Relaxed point defects in ScAuAl (P-62c)

Each is one defect in a periodic cell, named by the atoms that it adds and removes. Nearby atoms may have rearranged, and its site needn't be the most stable one. Unless it was free, the lattice is the bulk crystal's, which may come from another functional.

One Au vacancy (Al18Au17Sc18), relaxed in r2SCAN:
53
Lattice="7.2043 0 -7.3663 -3.6022 6.2391 -7.3663 3.6022 6.2391 7.3663" pbc="T T T"
Al 4.51 4.667 -11.313
Al 1.787 6.239 -11.313
Al 4.51 7.811 -11.313
Au 3.602 6.239 -9.415
Sc 5.681 2.474 -9.168
Sc -0.698 6.321 -9.168
Sc 5.824 9.922 -9.168
Al 4.502 4.692 -7.444
Al 1.812 6.233 -7.444
Al 4.492 7.792 -7.444
Au 3.593 2.105 -7.235
Au 0.027 8.314 -7.235
Au 7.187 8.298 -7.235
Sc 5.771 2.701 -5.526
Sc 2.076 3.776 -5.515
Sc -0.546 6.13 -5.526
Sc 6.498 6.149 -5.515
Au 3.602 6.239 -5.518
Sc 2.232 8.792 -5.515
Sc 5.582 9.886 -5.526
Au 3.579 2.079 -3.81
Au 0.011 8.339 -3.81
Au 7.216 8.299 -3.81
Al 0.898 1.556 -3.642
Al 4.521 4.65 -3.626
Al 1.766 6.238 -3.626
Al 9.01 6.239 -3.642
Al 4.519 7.83 -3.626
Al 0.899 10.922 -3.642
Au 0.023 4.132 -3.508
Au 7.216 4.193 -3.508
Au 3.567 10.392 -3.508
Sc 5.69 2.444 -1.911
Sc -0.728 6.329 -1.911
Sc 5.845 9.944 -1.911
Sc 2.197 3.623 -1.807
Au 3.602 6.239 -1.792
Sc 6.57 6.33 -1.807
Sc 2.039 8.764 -1.807
Au 7.18 4.12 -0.172
Au -0.022 4.2 -0.172
Au 3.648 10.397 -0.172
Al 4.544 4.599 -0.004
Al 1.711 6.243 -0.004
Al 4.551 7.875 -0.004
Al 0.897 1.548 0.269
Al 9.017 6.242 0.269
Al 0.892 10.927 0.269
Sc 2.056 3.759 1.841
Sc 6.523 6.14 1.841
Au 3.602 6.239 1.821
Sc 2.228 8.818 1.841
Au 3.602 6.239 5.701

One Sc vacancy (Al18Au18Sc17), relaxed in r2SCAN:
53
Lattice="7.2043 0 -7.3663 -3.6022 6.2391 -7.3663 3.6022 6.2391 7.3663" pbc="T T T"
Au 3.62 6.215 -12.908
Al 1.733 6.294 -11.107
Al 4.497 7.892 -11.113
Al 4.543 4.62 -11.044
Sc 5.745 2.527 -9.2
Sc -0.665 6.258 -9.223
Au 3.603 6.252 -9.229
Sc 5.741 9.936 -9.224
Au 0.005 4.171 -7.384
Al 1.753 6.248 -7.36
Al 4.528 7.85 -7.358
Al 4.58 4.557 -7.322
Au 0.008 8.321 -7.35
Au 7.2 8.326 -7.349
Sc 2.141 3.707 -5.528
Sc -0.691 6.249 -5.534
Au 3.626 6.204 -5.516
Sc 6.532 6.227 -5.526
Sc 2.163 8.76 -5.524
Sc 5.731 9.975 -5.53
Al 4.593 4.533 -3.751
Al 0.913 1.615 -3.697
Au 3.595 2.085 -3.683
Au 0.005 4.172 -3.678
Au 7.214 4.175 -3.668
Al 1.73 6.24 -3.69
Al 8.96 6.262 -3.699
Al 4.545 7.864 -3.689
Au 0.004 8.323 -3.713
Au 7.201 8.326 -3.703
Au 3.604 10.401 -3.679
Al 0.929 10.878 -3.669
Au 3.616 6.224 -1.87
Sc 2.141 8.755 -1.859
Sc 5.749 2.522 -1.849
Sc 2.163 3.707 -1.841
Sc 6.525 6.237 -1.843
Sc -0.705 6.252 -1.84
Sc 5.771 9.974 -1.841
Al 0.903 1.665 0.043
Au 0.01 4.183 -0.035
Au 7.208 4.16 -0.005
Al 4.542 4.622 -0.011
Al 1.748 6.259 -0.002
Al 8.921 6.291 0.041
Al 4.522 7.859 -0.004
Au 7.191 8.327 -0.017
Al 0.945 10.848 -0.024
Sc 2.138 3.741 1.834
Au 3.609 6.238 1.829
Sc 6.509 6.249 1.837
Sc 2.151 8.781 1.835
Au 3.596 6.257 5.555

One Al vacancy (Al17Au18Sc18), relaxed in r2SCAN:
53
Lattice="7.2043 0 -7.3663 -3.6022 6.2391 -7.3663 3.6022 6.2391 7.3663" pbc="T T T"
Au 3.585 6.243 -12.877
Al 4.515 4.643 -11.033
Al 1.747 6.233 -11.001
Al 4.516 7.833 -11.023
Sc 5.667 2.499 -9.223
Sc -0.636 6.32 -9.173
Sc 5.816 9.893 -9.217
Au 3.573 6.235 -9.128
Al 4.577 4.608 -7.375
Al 4.576 7.87 -7.372
Au 3.591 2.083 -7.232
Au 7.227 8.326 -7.217
Sc 2.064 3.787 -5.561
Sc -0.679 6.161 -5.555
Au 3.575 6.242 -5.62
Sc 2.205 8.786 -5.553
Sc 5.813 2.564 -5.523
Sc 6.517 6.153 -5.534
Sc 5.657 10.005 -5.527
Au 3.602 2.091 -3.824
Al 1.749 6.246 -3.756
Au -0.004 8.311 -3.837
Au 7.183 8.326 -3.825
Al 0.966 1.642 -3.677
Al 4.523 4.63 -3.712
Al 8.894 6.238 -3.659
Al 4.518 7.851 -3.714
Al 0.963 10.835 -3.674
Au 0.002 4.173 -3.559
Au 7.182 4.146 -3.52
Au 3.598 10.389 -3.538
Sc 2.225 3.7 -1.861
Au 3.584 6.241 -1.864
Sc 2.065 8.685 -1.864
Sc 5.647 2.453 -1.81
Sc -0.657 6.324 -1.837
Sc 6.476 6.329 -1.845
Sc 5.797 9.931 -1.823
Au 7.191 4.155 -0.156
Au 0.024 4.152 -0.139
Au 3.516 10.324 -0.142
Al 0.893 1.593 -0.018
Al 4.536 4.661 0.009
Al 1.754 6.238 0.03
Al 8.95 6.239 -0.036
Al 4.534 7.818 0.022
Al 0.889 10.885 -0.001
Au 3.517 2.156 0.151
Sc 6.538 6.149 1.848
Sc 2.049 3.769 1.886
Au 3.599 6.235 1.903
Sc 2.216 8.8 1.877
Au 3.609 6.238 5.477
